Relaxed structures from a DFT study of an adlayer of PF3 on Al/Ir-terminated IrAl(110)

They can include metastable forms and reference structures, such as a clean host or a free molecule. Learned potentials proposed many of the starting structures, and made any amorphous part.

A slab (Al32F15Ir32P5), relaxed in rev-vdW-DF2 with the first 32 atoms held:
84
Lattice="10.4141 0 0 -3.4714 9.8185 0 0 0 22.5" pbc="T T F"
Ir 0.868 1.227 6
Al 3.471 1.227 6
Ir 6.075 1.227 6
Al 8.678 1.227 6
Al 0 3.682 6
Ir 2.603 3.682 6
Al 5.207 3.682 6
Ir 7.81 3.682 6
Ir -0.868 6.136 6
Al 1.736 6.136 6
Ir 4.339 6.136 6
Al 6.943 6.136 6
Al -1.736 8.591 6
Ir 0.868 8.591 6
Al 3.471 8.591 6
Ir 6.075 8.591 6
Al 0 0 8.126
Ir 2.603 0 8.126
Al 5.207 0 8.126
Ir 7.81 0 8.126
Ir -0.868 2.455 8.126
Al 1.736 2.455 8.126
Ir 4.339 2.455 8.126
Al 6.943 2.455 8.126
Al -1.736 4.909 8.126
Ir 0.868 4.909 8.126
Al 3.471 4.909 8.126
Ir 6.075 4.909 8.126
Ir -2.603 7.364 8.126
Al 0 7.364 8.126
Ir 2.603 7.364 8.126
Al 5.207 7.364 8.126
Ir 0.919 1.192 10.232
Al 3.487 1.239 10.239
Ir 6.134 1.193 10.228
Ir 2.547 3.712 10.223
Al 5.192 3.67 10.234
Ir 7.754 3.713 10.233
Ir 4.379 6.109 10.219
Ir 0.826 8.625 10.227
Al 8.701 1.232 10.261
Al -0.028 3.672 10.261
Ir -0.875 6.138 10.276
Al 6.941 6.14 10.281
Al 1.731 6.159 10.255
Al -1.729 8.589 10.292
Al 3.478 8.571 10.258
Ir 6.091 8.588 10.283
Ir 4.352 2.459 12.219
Ir 9.54 2.447 12.265
Ir 2.607 7.361 12.259
Al 0.037 0.049 12.446
Al 1.711 2.459 12.385
Al 6.956 2.457 12.426
Al 8.632 4.84 12.417
Al 3.397 4.921 12.352
Al 0.06 7.388 12.418
Al 5.168 7.357 12.421
Al 1.794 9.805 12.373
Ir 2.667 0.069 12.533
Ir 0.818 4.905 12.502
Ir 6.004 4.881 12.502
Ir -2.591 7.353 12.521
Ir 4.378 9.813 12.51
P 3.143 0.414 14.644
P 5.409 4.777 14.603
P 7.8 0.139 14.676
P 0.822 4.626 14.655
P -2.395 7.238 14.685
F 3.924 4.33 14.956
F 3.74 1.784 15.139
F 1.5 3.338 15.28
F -0.976 7.492 15.346
F 6.746 1.088 15.375
F -0.532 4.466 15.441
F 0.77 9.34 15.353
F 9.066 0.667 15.452
F 7.789 5.883 15.456
F 5.307 6.105 15.457
F 4.051 8.678 15.545
F 1.488 5.7 15.59
F 7.173 8.155 15.643
F 2.017 0.318 15.741
F 6.122 3.855 15.655

A slab (Al32F15Ir32P5), relaxed in rev-vdW-DF2 with the first 32 atoms held:
84
Lattice="10.4141 0 0 -3.4714 9.8185 0 0 0 22.5" pbc="T T F"
Ir 0.868 1.227 6
Al 3.471 1.227 6
Ir 6.075 1.227 6
Al 8.678 1.227 6
Al 0 3.682 6
Ir 2.603 3.682 6
Al 5.207 3.682 6
Ir 7.81 3.682 6
Ir -0.868 6.136 6
Al 1.736 6.136 6
Ir 4.339 6.136 6
Al 6.943 6.136 6
Al -1.736 8.591 6
Ir 0.868 8.591 6
Al 3.471 8.591 6
Ir 6.075 8.591 6
Al 0 0 8.126
Ir 2.603 0 8.126
Al 5.207 0 8.126
Ir 7.81 0 8.126
Ir -0.868 2.455 8.126
Al 1.736 2.455 8.126
Ir 4.339 2.455 8.126
Al 6.943 2.455 8.126
Al -1.736 4.909 8.126
Ir 0.868 4.909 8.126
Al 3.471 4.909 8.126
Ir 6.075 4.909 8.126
Ir -2.603 7.364 8.126
Al 0 7.364 8.126
Ir 2.603 7.364 8.126
Al 5.207 7.364 8.126
Ir 0.877 1.224 10.178
Al 8.687 1.227 10.234
Al 0.001 3.676 10.241
Ir 7.807 3.683 10.177
Ir 4.277 6.179 10.241
Ir 0.918 8.556 10.229
Al 3.479 1.211 10.257
Ir 6.083 1.232 10.273
Ir 2.605 3.682 10.273
Al 5.204 3.702 10.257
Ir -0.871 6.128 10.271
Al 1.721 6.126 10.291
Al 6.923 6.133 10.257
Al -1.717 8.592 10.257
Al 3.477 8.605 10.286
Ir 6.08 8.586 10.269
Ir -0.864 2.446 12.225
Ir 6.053 4.925 12.26
Ir -0.832 9.797 12.263
Al 0.098 0.033 12.385
Al 5.194 0.042 12.414
Al 1.752 2.348 12.394
Al 6.983 2.525 12.408
Al 8.604 4.859 12.392
Al 3.473 4.953 12.428
Al 5.181 7.332 12.435
Al -0.036 7.364 12.402
Ir 7.875 0.044 12.495
Ir 4.366 2.49 12.495
Ir 0.815 4.822 12.512
Ir 2.569 7.39 12.536
Ir 7.787 7.355 12.503
P 8.358 0.299 14.61
P 4.46 2.806 14.641
P 0.565 4.1 14.569
P 7.76 7.195 14.668
P 2.162 7.647 14.667
F 9.83 0.72 15.036
F 1.303 2.732 14.974
F -0.838 3.705 15.184
F 0.694 7.369 15.194
F 5.83 3.144 15.343
F 3.671 4.028 15.283
F 2.231 9.099 15.308
F -1.714 6.171 15.416
F 6.432 6.751 15.394
F 7.614 1.317 15.547
F 3.971 1.692 15.635
F -2.312 8.445 15.557
F 4.819 8.868 15.575
F 1.074 4.906 15.819
F 2.948 6.879 15.784

A slab (Al32F15Ir32P5), relaxed in rev-vdW-DF2 with the first 32 atoms held:
84
Lattice="10.4141 0 0 -3.4714 9.8185 0 0 0 22.5" pbc="T T F"
Ir 0.868 1.227 6
Al 3.471 1.227 6
Ir 6.075 1.227 6
Al 8.678 1.227 6
Al 0 3.682 6
Ir 2.603 3.682 6
Al 5.207 3.682 6
Ir 7.81 3.682 6
Ir -0.868 6.136 6
Al 1.736 6.136 6
Ir 4.339 6.136 6
Al 6.943 6.136 6
Al -1.736 8.591 6
Ir 0.868 8.591 6
Al 3.471 8.591 6
Ir 6.075 8.591 6
Al 0 0 8.126
Ir 2.603 0 8.126
Al 5.207 0 8.126
Ir 7.81 0 8.126
Ir -0.868 2.455 8.126
Al 1.736 2.455 8.126
Ir 4.339 2.455 8.126
Al 6.943 2.455 8.126
Al -1.736 4.909 8.126
Ir 0.868 4.909 8.126
Al 3.471 4.909 8.126
Ir 6.075 4.909 8.126
Ir -2.603 7.364 8.126
Al 0 7.364 8.126
Ir 2.603 7.364 8.126
Al 5.207 7.364 8.126
Ir 0.93 1.185 10.241
Al 5.206 3.688 10.241
Ir 7.815 3.68 10.177
Ir 4.33 6.14 10.178
Al 6.934 6.136 10.234
Ir 0.817 8.626 10.23
Al 3.486 1.238 10.291
Ir 6.078 1.235 10.271
Al 8.698 1.23 10.258
Al 0.003 3.662 10.257
Ir 2.603 3.682 10.273
Ir -0.876 6.132 10.273
Al 1.728 6.153 10.258
Al -1.741 8.577 10.286
Al 3.453 8.59 10.257
Ir 6.07 8.596 10.269
Ir 6.07 4.918 12.226
Ir -0.846 2.439 12.259
Ir 2.568 7.385 12.263
Al 0.027 0.032 12.435
Al 5.244 0.001 12.402
Al 1.733 2.41 12.427
Al 7.018 2.506 12.392
Al 8.637 4.838 12.408
Al 3.456 5.016 12.396
Al 0.013 7.321 12.415
Al 5.11 7.331 12.385
Ir 7.835 0.008 12.503
Ir 4.392 2.541 12.511
Ir 0.842 4.874 12.494
Ir 7.746 7.32 12.496
Ir -0.833 9.792 12.536
P 4.64 3.264 14.568
P 0.744 4.555 14.64
P 7.267 7.067 14.611
P 7.864 0.171 14.668
P -0.428 9.537 14.668
F 3.903 4.634 14.97
F 5.798 6.639 15.041
F 6.043 3.658 15.185
F 1.039 9.816 15.196
F 1.533 3.334 15.282
F -0.627 4.216 15.339
F -0.497 8.086 15.309
F 9.188 0.625 15.394
F 6.915 1.188 15.416
F 1.231 5.668 15.637
F 8.017 6.057 15.551
F 7.327 8.321 15.572
F 4.06 8.736 15.557
F 2.256 0.487 15.783
F 4.128 2.461 15.819

A slab (Al32F15Ir32P5), relaxed in rev-vdW-DF2 with the first 32 atoms held:
84
Lattice="10.4141 0 0 -3.4714 9.8185 0 0 0 22.5" pbc="T T F"
Ir 0.868 1.227 6
Al 3.471 1.227 6
Ir 6.075 1.227 6
Al 8.678 1.227 6
Al 0 3.682 6
Ir 2.603 3.682 6
Al 5.207 3.682 6
Ir 7.81 3.682 6
Ir -0.868 6.136 6
Al 1.736 6.136 6
Ir 4.339 6.136 6
Al 6.943 6.136 6
Al -1.736 8.591 6
Ir 0.868 8.591 6
Al 3.471 8.591 6
Ir 6.075 8.591 6
Al 0 0 8.126
Ir 2.603 0 8.126
Al 5.207 0 8.126
Ir 7.81 0 8.126
Ir -0.868 2.455 8.126
Al 1.736 2.455 8.126
Ir 4.339 2.455 8.126
Al 6.943 2.455 8.126
Al -1.736 4.909 8.126
Ir 0.868 4.909 8.126
Al 3.471 4.909 8.126
Ir 6.075 4.909 8.126
Ir -2.603 7.364 8.126
Al 0 7.364 8.126
Ir 2.603 7.364 8.126
Al 5.207 7.364 8.126
Ir 0.808 1.27 10.246
Ir 7.863 3.645 10.225
Al 5.224 3.681 10.248
Al 1.742 6.138 10.242
Ir 4.345 6.133 10.174
Al 6.95 6.121 10.248
Ir 0.863 8.594 10.181
Al 3.471 8.585 10.243
Al 3.45 1.222 10.265
Ir 6.072 1.216 10.27
Al 8.668 1.215 10.288
Al 0.008 3.695 10.287
Ir 2.606 3.678 10.271
Ir -0.859 6.143 10.271
Al -1.738 8.614 10.265
Ir 6.078 8.591 10.271
Ir 6.11 4.886 12.246
Ir 2.605 7.36 12.234
Ir 2.583 0.015 12.277
Al 0.017 0.034 12.445
Al 1.713 2.425 12.447
Al 6.911 2.449 12.392
Al -1.742 4.944 12.397
Al 3.569 4.946 12.383
Al 5.206 7.259 12.383
Al 0.026 7.446 12.415
Al 1.663 9.768 12.41
Ir 4.333 2.458 12.492
Ir 9.513 2.478 12.536
Ir 0.928 4.963 12.502
Ir -2.605 7.373 12.491
Ir 4.302 9.74 12.505
P 1.495 5.321 14.583
P 4.114 9.061 14.576
P 4.308 2.41 14.662
P 9.075 2.781 14.656
P -2.582 7.463 14.659
F 3.057 5.294 14.949
F 4.722 7.623 14.95
F 7.637 2.389 15.201
F -1.413 4.263 15.222
F 2.732 8.831 15.291
F 4.919 1.191 15.449
F 2.917 2.41 15.415
F 1.179 6.654 15.351
F 7.284 8.762 15.381
F 5.015 3.544 15.488
F 7.058 6.39 15.506
F -1.227 7.401 15.456
F 1.077 4.341 15.743
F -0.486 2.144 15.805
F 4.809 9.81 15.774

A slab (Al32F18Ir32P6), relaxed in rev-vdW-DF2 with the first 32 atoms held:
88
Lattice="10.4141 0 0 -3.4714 9.8185 0 0 0 22.5" pbc="T T F"
Ir 0.868 1.227 6
Al 3.471 1.227 6
Ir 6.075 1.227 6
Al 8.678 1.227 6
Al 0 3.682 6
Ir 2.603 3.682 6
Al 5.207 3.682 6
Ir 7.81 3.682 6
Ir -0.868 6.136 6
Al 1.736 6.136 6
Ir 4.339 6.136 6
Al 6.943 6.136 6
Al -1.736 8.591 6
Ir 0.868 8.591 6
Al 3.471 8.591 6
Ir 6.075 8.591 6
Al 0 0 8.126
Ir 2.603 0 8.126
Al 5.207 0 8.126
Ir 7.81 0 8.126
Ir -0.868 2.455 8.126
Al 1.736 2.455 8.126
Ir 4.339 2.455 8.126
Al 6.943 2.455 8.126
Al -1.736 4.909 8.126
Ir 0.868 4.909 8.126
Al 3.471 4.909 8.126
Ir 6.075 4.909 8.126
Ir -2.603 7.364 8.126
Al 0 7.364 8.126
Ir 2.603 7.364 8.126
Al 5.207 7.364 8.126
Al 8.686 1.21 10.231
Ir 6.018 1.269 10.225
Ir 7.869 3.639 10.225
Al 5.201 3.698 10.231
Al 6.946 6.113 10.229
Ir 4.284 6.171 10.219
Al 3.469 8.613 10.229
Ir 6.132 8.555 10.219
Ir 0.878 1.221 10.285
Al 3.463 1.24 10.276
Al 0.009 3.668 10.276
Ir 2.595 3.688 10.286
Ir -0.865 6.129 10.277
Al 1.727 6.148 10.268
Al -1.726 8.578 10.268
Ir 0.867 8.598 10.277
Ir 7.813 0.008 12.209
Ir 6.075 4.9 12.209
Al 6.944 2.454 12.347
Al 5.209 7.363 12.302
Al 5.254 0.057 12.394
Al 1.737 2.454 12.435
Al 8.635 4.85 12.395
Al 3.501 4.959 12.395
Al 0.002 7.363 12.388
Al 6.917 9.767 12.395
Ir 9.544 2.387 12.534
Ir 4.344 2.52 12.534
Ir 0.866 4.921 12.506
Ir 7.79 7.3 12.519
Ir 2.628 7.425 12.519
Ir -0.863 9.805 12.505
P 7.296 7.112 14.644
P 3.129 7.613 14.643
P 9.123 2.119 14.667
P 4.767 2.788 14.667
P 0.74 5.03 14.671
P -0.728 9.693 14.669
F 5.961 6.398 15.045
F 4.468 8.324 15.038
F 8.551 0.773 15.222
F 5.332 4.136 15.222
F 4.085 0.259 15.378
F 5.85 1.869 15.357
F 8.049 3.043 15.361
F -0.595 4.642 15.389
F 0.838 6.412 15.419
F -0.822 8.31 15.415
F 3.388 6.284 15.465
F 7.04 8.44 15.467
F 1.786 0.679 15.614
F 1.704 4.223 15.607
F -0.153 2.244 15.745
F 3.635 2.653 15.75
F 8.147 6.358 15.724
F 2.286 8.366 15.729

A slab (Al32F18Ir32P6), relaxed in rev-vdW-DF2 with the first 32 atoms held:
88
Lattice="10.4141 0 0 -3.4714 9.8185 0 0 0 22.5" pbc="T T F"
Ir 0.868 1.227 6
Al 3.471 1.227 6
Ir 6.075 1.227 6
Al 8.678 1.227 6
Al 0 3.682 6
Ir 2.603 3.682 6
Al 5.207 3.682 6
Ir 7.81 3.682 6
Ir -0.868 6.136 6
Al 1.736 6.136 6
Ir 4.339 6.136 6
Al 6.943 6.136 6
Al -1.736 8.591 6
Ir 0.868 8.591 6
Al 3.471 8.591 6
Ir 6.075 8.591 6
Al 0 0 8.126
Ir 2.603 0 8.126
Al 5.207 0 8.126
Ir 7.81 0 8.126
Ir -0.868 2.455 8.126
Al 1.736 2.455 8.126
Ir 4.339 2.455 8.126
Al 6.943 2.455 8.126
Al -1.736 4.909 8.126
Ir 0.868 4.909 8.126
Al 3.471 4.909 8.126
Ir 6.075 4.909 8.126
Ir -2.603 7.364 8.126
Al 0 7.364 8.126
Ir 2.603 7.364 8.126
Al 5.207 7.364 8.126
Al 8.686 1.208 10.233
Ir 6.021 1.266 10.218
Ir 7.869 3.639 10.228
Al 5.206 3.702 10.228
Al 6.95 6.117 10.233
Ir 4.285 6.175 10.218
Ir 6.133 8.548 10.228
Al 3.47 8.612 10.228
Ir 0.873 1.22 10.281
Al 3.462 1.236 10.265
Al 0.01 3.668 10.278
Ir 2.596 3.691 10.279
Ir -0.863 6.129 10.281
Al 1.726 6.146 10.265
Al -1.725 8.577 10.278
Ir 0.86 8.6 10.279
Ir 7.81 0.006 12.209
Ir 6.075 4.915 12.209
Al 6.965 2.442 12.344
Al 5.23 7.351 12.344
Al 5.248 0.046 12.403
Al 1.744 2.476 12.404
Al 8.648 4.834 12.379
Al 3.513 4.955 12.403
Al 0.008 7.385 12.404
Al 6.913 9.743 12.379
Ir 2.608 0.013 12.517
Ir 4.36 2.505 12.482
Ir 0.872 4.923 12.517
Ir 2.624 7.415 12.482
Ir 9.549 2.38 12.556
Ir 7.813 7.289 12.556
P 4.872 2.727 14.593
P 3.137 7.637 14.593
P 2.476 0.156 14.684
P 9.367 1.984 14.706
P 0.741 5.067 14.684
P 7.631 6.892 14.705
F 6.257 3.382 14.907
F 4.521 8.293 14.907
F 9.093 0.521 15.196
F 7.358 5.429 15.195
F 2.585 1.569 15.381
F -0.604 4.677 15.405
F 0.85 6.48 15.38
F -2.341 9.585 15.404
F 5.132 1.439 15.476
F 3.397 6.349 15.476
F 0.207 2.238 15.623
F 4.084 3.583 15.643
F -1.53 7.146 15.623
F 2.348 8.494 15.643
F 8.333 2.646 15.679
F 1.7 4.31 15.66
F 6.597 7.553 15.678
F -0.036 9.218 15.66

A slab (Al32F18Ir32P6), relaxed in rev-vdW-DF2 with the first 32 atoms held:
88
Lattice="10.4141 0 0 -3.4714 9.8185 0 0 0 22.5" pbc="T T F"
Ir 0.868 1.227 6
Al 3.471 1.227 6
Ir 6.075 1.227 6
Al 8.678 1.227 6
Al 0 3.682 6
Ir 2.603 3.682 6
Al 5.207 3.682 6
Ir 7.81 3.682 6
Ir -0.868 6.136 6
Al 1.736 6.136 6
Ir 4.339 6.136 6
Al 6.943 6.136 6
Al -1.736 8.591 6
Ir 0.868 8.591 6
Al 3.471 8.591 6
Ir 6.075 8.591 6
Al 0 0 8.126
Ir 2.603 0 8.126
Al 5.207 0 8.126
Ir 7.81 0 8.126
Ir -0.868 2.455 8.126
Al 1.736 2.455 8.126
Ir 4.339 2.455 8.126
Al 6.943 2.455 8.126
Al -1.736 4.909 8.126
Ir 0.868 4.909 8.126
Al 3.471 4.909 8.126
Ir 6.075 4.909 8.126
Ir -2.603 7.364 8.126
Al 0 7.364 8.126
Ir 2.603 7.364 8.126
Al 5.207 7.364 8.126
Ir 7.875 3.636 10.223
Al 5.226 3.678 10.23
Ir 4.342 6.134 10.165
Al 6.952 6.12 10.23
Al 1.734 6.15 10.234
Ir 0.805 8.636 10.229
Al 3.457 8.588 10.234
Ir 0.867 1.228 10.285
Al 3.466 1.243 10.275
Ir 6.073 1.222 10.278
Al 8.684 1.209 10.268
Al 0.019 3.682 10.268
Ir 2.611 3.68 10.271
Ir -0.864 6.14 10.278
Al -1.752 8.591 10.275
Ir 6.079 8.585 10.271
Ir 6.113 4.882 12.21
Ir 2.584 7.378 12.225
Al 3.545 4.986 12.34
Al 5.159 7.269 12.34
Al 1.75 2.475 12.418
Al 6.95 2.453 12.374
Al -1.731 4.903 12.374
Al 0.022 7.39 12.4
Al 1.718 9.788 12.4
Al 6.928 9.798 12.418
Ir 2.596 0.005 12.524
Ir -0.846 2.439 12.503
Ir 4.376 2.494 12.526
Ir 0.931 4.94 12.497
Ir 7.785 7.316 12.525
Ir 4.331 9.748 12.497
P 9.097 2.771 14.603
P 1.276 5.391 14.608
P 4.02 9.272 14.608
P 2.581 0.015 14.697
P 4.448 2.964 14.665
P 7.366 7.089 14.665
F 7.635 2.397 15.083
F -1.452 4.274 15.084
F 4.831 4.407 15.114
F 2.721 5.731 15.131
F 6.134 6.245 15.113
F 4.183 7.795 15.129
F 0.57 6.628 15.285
F 2.618 9.523 15.285
F 3.801 0.527 15.53
F 1.462 0.805 15.467
F 3.077 2.918 15.459
F 6.951 8.397 15.46
F -0.967 8.512 15.528
F 8.363 0.1 15.748
F 0.957 4.353 15.748
F 5.347 2.275 15.75
F -2.099 6.472 15.75
F -0.557 2.233 15.854

A slab (Al32F18Ir32P6), relaxed in rev-vdW-DF2 with the first 32 atoms held:
88
Lattice="10.4141 0 0 -3.4714 9.8185 0 0 0 22.5" pbc="T T F"
Ir 0.868 1.227 6
Al 3.471 1.227 6
Ir 6.075 1.227 6
Al 8.678 1.227 6
Al 0 3.682 6
Ir 2.603 3.682 6
Al 5.207 3.682 6
Ir 7.81 3.682 6
Ir -0.868 6.136 6
Al 1.736 6.136 6
Ir 4.339 6.136 6
Al 6.943 6.136 6
Al -1.736 8.591 6
Ir 0.868 8.591 6
Al 3.471 8.591 6
Ir 6.075 8.591 6
Al 0 0 8.126
Ir 2.603 0 8.126
Al 5.207 0 8.126
Ir 7.81 0 8.126
Ir -0.868 2.455 8.126
Al 1.736 2.455 8.126
Ir 4.339 2.455 8.126
Al 6.943 2.455 8.126
Al -1.736 4.909 8.126
Ir 0.868 4.909 8.126
Al 3.471 4.909 8.126
Ir 6.075 4.909 8.126
Ir -2.603 7.364 8.126
Al 0 7.364 8.126
Ir 2.603 7.364 8.126
Al 5.207 7.364 8.126
Ir 0.938 1.177 10.227
Al 8.693 1.227 10.229
Al 0.005 3.668 10.229
Al 5.199 3.698 10.23
Ir 7.812 3.681 10.168
Al 6.925 6.139 10.23
Ir 4.273 6.183 10.225
Al 3.492 1.228 10.273
Ir 6.073 1.237 10.274
Ir 2.6 3.68 10.278
Ir -0.877 6.135 10.274
Al 1.716 6.137 10.273
Al -1.73 8.571 10.273
Ir 0.874 8.586 10.284
Al 3.464 8.609 10.273
Ir 6.076 8.595 10.278
Ir -0.839 2.434 12.208
Ir 6.044 4.931 12.208
Al 0.034 0.029 12.402
Al 5.243 0.026 12.406
Al 1.72 2.413 12.402
Al 6.979 2.561 12.363
Al 8.59 4.839 12.362
Al 3.464 4.931 12.365
Al -0.013 7.321 12.406
Al 5.184 7.364 12.365
Ir 7.845 0.069 12.498
Ir 4.371 2.5 12.53
Ir 0.814 4.854 12.499
Ir 7.778 7.319 12.53
Ir 2.592 7.372 12.544
Ir -0.84 9.798 12.508
P 8.019 0.762 14.563
P 0.219 4.457 14.565
P 4.474 2.945 14.675
P 7.393 7.074 14.675
P 2.836 7.2 14.707
P -0.688 9.691 14.671
F 7.669 2.294 14.835
F -1.342 4.275 14.838
F 4.839 4.395 15.117
F 6.147 6.247 15.118
F 4.109 0.336 15.38
F 9.358 0.768 15.387
F 0.661 3.192 15.386
F 2.838 5.774 15.373
F 4.181 7.675 15.372
F -0.682 8.287 15.38
F 3.145 2.833 15.52
F 7.057 8.364 15.52
F 1.771 0.588 15.631
F 7.086 0.222 15.71
F 5.415 2.277 15.739
F 0.419 5.516 15.713
F -2.077 6.409 15.739
F 1.872 7.881 15.738

A slab (Al32F21Ir32P7), relaxed in rev-vdW-DF2 with the first 32 atoms held:
92
Lattice="10.4141 0 0 -3.4714 9.8185 0 0 0 22.5" pbc="T T F"
Ir 0.868 1.227 6
Al 3.471 1.227 6
Ir 6.075 1.227 6
Al 8.678 1.227 6
Al 0 3.682 6
Ir 2.603 3.682 6
Al 5.207 3.682 6
Ir 7.81 3.682 6
Ir -0.868 6.136 6
Al 1.736 6.136 6
Ir 4.339 6.136 6
Al 6.943 6.136 6
Al -1.736 8.591 6
Ir 0.868 8.591 6
Al 3.471 8.591 6
Ir 6.075 8.591 6
Al 0 0 8.126
Ir 2.603 0 8.126
Al 5.207 0 8.126
Ir 7.81 0 8.126
Ir -0.868 2.455 8.126
Al 1.736 2.455 8.126
Ir 4.339 2.455 8.126
Al 6.943 2.455 8.126
Al -1.736 4.909 8.126
Ir 0.868 4.909 8.126
Al 3.471 4.909 8.126
Ir 6.075 4.909 8.126
Ir -2.603 7.364 8.126
Al 0 7.364 8.126
Ir 2.603 7.364 8.126
Al 5.207 7.364 8.126
Al 8.687 1.214 10.235
Ir 7.87 3.646 10.213
Al 0.015 3.672 10.24
Al 5.214 3.699 10.222
Al 1.716 6.14 10.247
Al 6.946 6.14 10.225
Ir 4.286 6.184 10.216
Al 3.45 8.6 10.244
Ir 0.893 1.202 10.267
Al 3.478 1.233 10.265
Ir 6.061 1.244 10.266
Ir 2.604 3.681 10.257
Ir -0.881 6.138 10.288
Al -1.739 8.576 10.284
Ir 0.854 8.591 10.273
Ir 6.075 8.583 10.275
Ir 6.087 4.949 12.187
Al 6.967 2.562 12.349
Al 3.486 4.943 12.301
Al 5.168 0.023 12.351
Ir 7.763 0.019 12.424
Ir -0.819 2.395 12.42
Al 1.804 2.46 12.36
Al 8.612 4.853 12.386
Al 5.215 7.344 12.375
Al -0.013 7.361 12.388
Al 6.947 9.732 12.366
Ir 2.62 0.008 12.544
Ir 4.38 2.544 12.53
Ir 0.839 4.881 12.469
Ir 2.583 7.351 12.494
Ir 7.802 7.313 12.636
P 7.267 0.467 14.508
P -0.34 1.93 14.507
P 4.471 3.185 14.647
P 0.383 4.994 14.614
P 3.017 7.106 14.631
P -0.646 9.731 14.723
F 9.995 0.374 14.821
P 7.538 7.017 14.81
F 5.738 0.308 14.892
F 7.361 2.015 14.889
F 1.192 2.075 14.899
F -1.164 4.72 14.936
F 4.982 4.656 14.858
F 4.561 7.237 14.957
F 2.843 5.714 15.334
F 6.985 5.653 15.337
F 0.489 6.389 15.302
F 0.284 8.625 15.303
F 3.143 3.374 15.453
F 3.459 1.047 15.599
F 6.623 7.944 15.683
F -1.823 9.505 15.735
F -1.684 7.061 15.833
F 9.54 2.358 15.928
F 5.294 2.621 15.866
F 0.878 4.231 15.898
F 2.548 7.909 15.898
F 4.34 9.769 15.892

A slab (Al32F21Ir32P7), relaxed in rev-vdW-DF2 with the first 32 atoms held:
92
Lattice="10.4141 0 0 -3.4714 9.8185 0 0 0 22.5" pbc="T T F"
Ir 0.868 1.227 6
Al 3.471 1.227 6
Ir 6.075 1.227 6
Al 8.678 1.227 6
Al 0 3.682 6
Ir 2.603 3.682 6
Al 5.207 3.682 6
Ir 7.81 3.682 6
Ir -0.868 6.136 6
Al 1.736 6.136 6
Ir 4.339 6.136 6
Al 6.943 6.136 6
Al -1.736 8.591 6
Ir 0.868 8.591 6
Al 3.471 8.591 6
Ir 6.075 8.591 6
Al 0 0 8.126
Ir 2.603 0 8.126
Al 5.207 0 8.126
Ir 7.81 0 8.126
Ir -0.868 2.455 8.126
Al 1.736 2.455 8.126
Ir 4.339 2.455 8.126
Al 6.943 2.455 8.126
Al -1.736 4.909 8.126
Ir 0.868 4.909 8.126
Al 3.471 4.909 8.126
Ir 6.075 4.909 8.126
Ir -2.603 7.364 8.126
Al 0 7.364 8.126
Ir 2.603 7.364 8.126
Al 5.207 7.364 8.126
Al 3.489 1.216 10.235
Ir 2.661 3.644 10.208
Al 0.007 3.678 10.221
Al 5.215 3.669 10.244
Al 1.731 6.145 10.211
Al 6.922 6.136 10.249
Ir -0.929 6.167 10.203
Al -1.749 8.587 10.242
Ir 0.864 1.222 10.271
Ir 6.102 1.221 10.287
Al 8.692 1.235 10.286
Ir 7.819 3.67 10.276
Ir 4.324 6.151 10.271
Ir 0.872 8.594 10.255
Al 3.47 8.596 10.275
Ir 6.066 8.601 10.287
Ir 0.869 4.934 12.172
Al 1.803 2.502 12.315
Al -1.691 4.891 12.335
Al 3.376 4.882 12.348
Al 0 7.313 12.328
Al 7.015 2.486 12.408
Ir 6.013 4.888 12.411
Al 5.184 7.413 12.379
Ir -0.864 9.776 12.422
Al 1.741 9.787 12.382
Al 6.924 9.814 12.397
Ir 4.368 2.399 12.489
Ir 7.822 7.285 12.492
Ir 2.562 7.371 12.525
Ir 7.828 0.049 12.588
Ir -0.747 2.517 12.579
P 2.09 0.092 14.525
P 5.327 5.299 14.473
F 3.718 5.059 14.579
P -2.314 6.836 14.63
P 4.614 2.257 14.667
P -0.164 3.026 14.659
F 5.299 6.879 14.746
P 2.141 7.174 14.681
F -2.972 9.75 14.714
P 7.874 0.171 14.778
F 1.306 3.591 14.835
F 7.688 5.381 15.109
F 6.063 2.617 15.2
F -0.853 6.73 15.187
F 2.173 1.461 15.273
F 1.434 5.906 15.259
F 1.163 8.219 15.312
F 4.518 0.85 15.358
F 8.13 1.556 15.468
F -0.858 4.132 15.52
F 3.131 9.68 15.632
F 5.365 9.154 15.693
F 3.874 3.018 15.834
F 3.207 7.242 15.845
F -1.014 9.097 15.814
F -0.054 2.032 15.879
F 7.466 7.522 15.901
F 5.525 4.961 16.003
